Relaxed structures from a DFT study of one Co atom on free-standing monolayer 1T-ZrS2 with one S vacancy in the upper face

They can include metastable forms and reference structures, such as a clean host or a free molecule. Learned potentials proposed many of the starting structures, and made any amorphous part.

A slab (CoS31Zr16, net moment 3 μB), relaxed in r2SCAN+rVV10:
48
Lattice="14.7135 0 0 -7.3568 12.7423 0 0 0 17" pbc="T T F"
S 5.411 11.621 6.85
S 0.041 2.11 7.039
S 10.869 2.167 7.044
S 7.309 8.333 7.044
S -5.512 11.726 7.039
S 3.77 2.179 7.133
S -1.877 5.287 7.144
S 3.654 8.44 7.126
S -3.719 8.477 7.145
S -0.024 8.484 7.139
S 1.777 11.691 7.126
S 7.314 2.138 7.236
S 1.865 5.285 7.179
S 5.507 5.268 7.236
S 9.148 5.284 7.215
S -1.85 11.718 7.179
Zr 12.804 1.072 8.188
Zr 7.328 10.556 8.188
Zr 1.997 1.155 8.375
Zr 3.658 10.609 8.475
Zr 9.196 1.057 8.605
Zr -0.018 4.25 8.566
Zr 11.01 4.246 8.625
Zr -1.854 7.427 8.561
Zr 1.821 7.434 8.588
Zr 5.511 7.439 8.606
Zr 9.18 7.415 8.625
Zr -3.688 10.605 8.566
Zr -0.01 10.605 8.588
Zr 5.574 1.043 8.706
Zr 7.34 4.24 8.738
Zr 3.688 4.309 8.706
S 12.899 3.008 9.892
S 9.053 9.67 9.893
S 3.558 0.01 9.996
S 11.135 0.003 9.97
S 1.785 3.08 9.996
S -0.025 6.34 10.017
S -1.881 9.554 10.017
S 1.872 9.578 10.001
S 5.568 9.645 9.97
S 9.232 3.156 10.098
S 3.651 6.414 10.096
S 7.347 6.421 10.098
S 11.032 6.372 10.051
Co 5.906 11.907 10.118
S 0.021 12.701 10.096
S 5.502 3.179 10.15

A slab (CoS31Zr16, net moment 3 μB), relaxed in r2SCAN+rVV10:
48
Lattice="14.7135 0 0 -7.3568 12.7423 0 0 0 17" pbc="T T F"
S 0.124 2.226 6.828
S 5.491 11.524 6.826
S 10.787 2.268 6.927
S -1.896 5.341 7.128
S 3.694 8.416 7.15
S -5.53 11.69 7.112
S 1.783 11.716 7.127
S 3.73 2.177 7.171
S 1.915 5.335 7.15
S 7.338 8.423 7.168
S -3.738 8.499 7.213
S -0.024 8.508 7.158
S -1.872 11.731 7.213
S 7.302 2.166 7.266
S 5.523 5.306 7.297
S 9.132 5.335 7.264
Zr 12.823 1.092 7.79
Zr 1.848 1.128 8.406
Zr -0.007 4.292 8.437
Zr 3.635 10.602 8.433
Zr 7.304 10.579 8.4
Zr 9.207 1.078 8.598
Zr 11.028 4.229 8.598
Zr -1.877 7.456 8.605
Zr 1.802 7.453 8.61
Zr -3.722 10.643 8.635
Zr -0.04 10.637 8.605
Zr 5.517 1.072 8.719
Zr 3.664 4.272 8.709
Zr 5.489 7.434 8.707
Zr 9.186 7.428 8.718
Zr 7.349 4.253 8.775
S 11.304 0.054 9.77
S 12.961 2.924 9.773
S 3.516 0.049 10.025
S 1.703 3.112 9.973
S -0.027 6.314 9.992
S 1.876 9.61 9.991
S 5.514 9.711 9.969
S 9.07 9.673 10.024
S 7.388 0.002 10.094
Co 13.659 0.603 10.062
S 9.249 3.154 10.1
S 11.049 6.343 10.094
S 3.62 6.407 10.131
S -1.873 9.576 10.053
S 5.47 3.191 10.174
S 7.327 6.41 10.172

A slab (CoS31Zr16, net moment 3 μB), relaxed in r2SCAN+rVV10:
48
Lattice="14.7135 0 0 -7.3568 12.7423 0 0 0 17" pbc="T T F"
S -0.002 2.198 6.849
S 3.795 2.198 7.047
S 10.914 2.198 7.047
S -5.552 11.605 7.033
S 5.548 11.605 7.033
S -1.88 5.308 7.125
S 1.876 5.308 7.125
S 7.355 8.338 7.132
S -0.002 8.472 7.134
S -1.844 11.678 7.142
S 1.84 11.678 7.142
S 7.355 2.13 7.218
S 5.548 5.29 7.238
S 9.161 5.29 7.238
S -3.718 8.435 7.176
S 3.713 8.435 7.176
Zr 1.879 1.068 8.188
Zr 12.831 1.069 8.188
Zr 7.355 10.389 8.368
Zr -0.002 4.218 8.473
Zr 5.524 1.037 8.627
Zr 9.185 1.037 8.627
Zr 3.669 4.202 8.607
Zr 11.04 4.202 8.606
Zr -1.832 7.398 8.585
Zr 1.828 7.398 8.585
Zr -3.671 10.583 8.562
Zr -0.002 10.585 8.556
Zr 3.667 10.583 8.562
Zr 7.355 4.218 8.739
Zr 5.469 7.345 8.707
Zr 9.24 7.346 8.707
S 3.506 0.017 9.892
S 11.203 0.017 9.891
S 1.787 3.049 9.971
S 12.922 3.049 9.97
S -0.002 6.285 9.998
S -1.857 9.545 10.012
S 1.853 9.545 10.012
S 5.583 9.611 9.991
S 9.126 9.611 9.991
Co -0.002 1.627 10.116
S 5.469 3.121 10.101
S 9.241 3.121 10.1
S -3.631 6.326 10.095
S 3.627 6.326 10.096
S -0.002 12.694 10.051
S 7.355 6.341 10.151

A slab (CoS31Zr16, net moment 3 μB), relaxed in r2SCAN+rVV10:
48
Lattice="14.7135 0 0 -7.3568 12.7423 0 0 0 17" pbc="T T F"
Co 5.488 9.472 6.804
S 10.861 2.197 6.991
S 3.852 2.224 7.05
S 7.36 8.37 7.051
S 3.633 8.454 7.135
S 5.569 11.647 7.115
S 0.016 2.057 7.16
S 7.351 2.147 7.233
S -1.864 5.316 7.16
S 1.871 5.293 7.182
S 5.534 5.326 7.241
S 9.165 5.277 7.199
S -3.684 8.51 7.184
S -0.017 8.495 7.157
S -1.851 11.698 7.212
S 1.84 11.68 7.187
S -5.629 11.707 7.286
Zr 12.605 1.168 8.227
Zr 2.112 1.236 8.324
Zr 7.323 10.34 8.52
Zr 0.001 4.274 8.57
Zr -1.84 7.441 8.609
Zr 9.166 7.419 8.619
Zr 1.878 7.476 8.593
Zr -3.687 10.606 8.641
Zr 0.017 10.589 8.593
Zr 3.729 10.599 8.628
Zr 5.595 1.05 8.688
Zr 9.129 1.032 8.658
Zr 7.357 4.269 8.735
Zr 10.999 4.325 8.656
Zr 3.718 4.355 8.7
Zr 5.499 7.453 8.698
S 12.869 3.041 9.906
S 3.596 0.064 9.998
S 11.15 0.075 9.957
S 1.826 3.096 9.979
S -0.007 6.34 10.025
S 5.504 3.183 10.122
S 9.225 3.168 10.095
S -3.679 6.376 10.089
S 3.639 6.395 10.148
S 7.37 6.382 10.128
S 9.171 9.543 10.058
S -1.849 9.558 10.064
S 1.835 9.559 10.063
S 0.015 12.714 10.129
S 5.552 9.624 10.196

A slab (CoS31Zr16, net moment 3 μB), relaxed in r2SCAN+rVV10:
48
Lattice="14.7135 0 0 -7.3568 12.7423 0 0 0 17" pbc="T T F"
S 0.029 2.135 6.983
S 3.812 2.203 6.972
S 10.828 2.227 6.957
S 7.341 8.267 6.957
S -5.496 11.703 6.983
S 7.337 2.147 7.149
S -1.872 5.303 7.074
S 1.865 5.311 7.093
S 5.526 5.284 7.149
S 9.154 5.288 7.13
S 3.667 8.423 7.06
S -3.702 8.474 7.074
S -0.012 8.49 7.072
S -1.827 11.706 7.093
S 1.769 11.71 7.06
S 5.53 11.69 7.096
Zr 2.055 1.189 8.211
Zr 12.716 1.261 8.182
Zr 7.448 10.386 8.181
Zr 3.559 10.552 8.407
Zr -0.003 4.254 8.498
Zr -1.849 7.431 8.482
Zr 1.819 7.414 8.52
Zr -3.676 10.616 8.498
Zr -0.028 10.615 8.519
Zr 5.597 1.058 8.595
Zr 9.207 1.065 8.589
Zr 7.342 4.241 8.637
Zr 3.713 4.322 8.595
Zr 10.992 4.302 8.567
Zr 5.523 7.445 8.588
Zr 9.219 7.372 8.567
Co 5.599 11.73 9.414
S 3.561 0.035 9.875
S 11.099 0.062 9.898
S 1.809 3.071 9.875
S 12.898 3.11 9.881
S -0.019 6.351 9.95
S -1.868 9.554 9.95
S 5.601 9.585 9.898
S 9.14 9.619 9.881
S 5.495 3.175 10.043
S 9.212 3.189 10.036
S -3.659 6.385 10.025
S 3.639 6.381 10.035
S 7.365 6.387 10.036
S 1.836 9.557 9.958
S -0.014 12.707 10.035

A slab (CoS31Zr16, net moment 3 μB), relaxed in r2SCAN+rVV10:
48
Lattice="14.7135 0 0 -7.3568 12.7423 0 0 0 17" pbc="T T F"
Co 14.711 0.001 7.045
S -0.002 2.145 6.986
S 3.78 2.185 6.97
S 10.929 2.185 6.97
S 7.355 8.376 6.97
S -5.503 11.672 6.986
S 5.498 11.672 6.987
S 7.355 2.147 7.127
S -1.871 5.326 7.093
S 1.866 5.326 7.093
S 5.535 5.299 7.127
S 9.175 5.299 7.127
S -3.682 8.463 7.093
S -0.002 8.496 7.095
S 3.677 8.463 7.093
S -1.813 11.699 7.093
S 1.809 11.699 7.093
Zr 2.029 1.174 8.307
Zr 12.68 1.174 8.307
Zr 7.355 10.398 8.307
Zr -0.002 4.199 8.458
Zr -3.723 10.644 8.458
Zr -0.002 10.605 8.55
Zr 3.719 10.644 8.458
Zr 5.562 1.048 8.562
Zr 9.147 1.048 8.562
Zr 7.355 4.248 8.632
Zr 3.687 4.296 8.562
Zr 11.023 4.297 8.562
Zr -1.829 7.442 8.55
Zr 1.825 7.441 8.55
Zr 5.479 7.401 8.562
Zr 9.23 7.4 8.562
S 3.61 0.027 9.91
S 11.1 0.027 9.911
S 1.826 3.116 9.911
S 12.883 3.116 9.911
S 5.571 9.603 9.911
S 9.138 9.603 9.911
S 5.496 3.176 10.007
S 9.213 3.175 10.007
S -0.002 6.323 9.954
S -3.678 6.374 10.03
S 3.674 6.374 10.03
S 7.355 6.394 10.007
S -1.884 9.582 9.953
S 1.879 9.582 9.954
S -0.002 12.741 10.03

A slab (S31Zr16), relaxed in r2SCAN+rVV10:
47
Lattice="14.7135 0 0 -7.3568 12.7423 0 0 0 17" pbc="T T F"
S 3.844 2.225 6.929
S 10.868 2.225 6.929
S 7.356 8.308 6.928
S -0.001 2.065 7.098
S 7.356 2.158 7.136
S -1.856 5.321 7.106
S 1.854 5.321 7.106
S 5.541 5.301 7.136
S 9.171 5.301 7.136
S -3.682 8.484 7.105
S -0.001 8.5 7.08
S 3.68 8.484 7.105
S -5.574 11.718 7.098
S -1.827 11.696 7.105
S 1.825 11.697 7.105
S 5.572 11.718 7.098
Zr 2.116 1.228 8.222
Zr 12.596 1.228 8.222
Zr 7.356 10.303 8.221
Zr -0.001 4.253 8.521
Zr -1.835 7.441 8.528
Zr 1.833 7.441 8.528
Zr -3.678 10.624 8.52
Zr -0.001 10.618 8.528
Zr 3.676 10.624 8.52
Zr 5.593 1.062 8.589
Zr 9.119 1.062 8.589
Zr 3.711 4.322 8.589
Zr 7.356 4.253 8.642
Zr 11.001 4.322 8.589
Zr 5.474 7.375 8.588
Zr 9.238 7.375 8.588
S 3.591 0.052 9.891
S 11.121 0.052 9.891
S 1.836 3.093 9.891
S 12.876 3.093 9.891
S 5.601 9.614 9.89
S 9.111 9.614 9.89
S 5.505 3.185 10.035
S 9.206 3.185 10.035
S -0.001 6.351 9.975
S 7.356 6.39 10.035
S -1.863 9.575 9.975
S 1.861 9.575 9.974
S -3.666 6.385 10.072
S 3.664 6.385 10.072
S -0.001 12.731 10.072
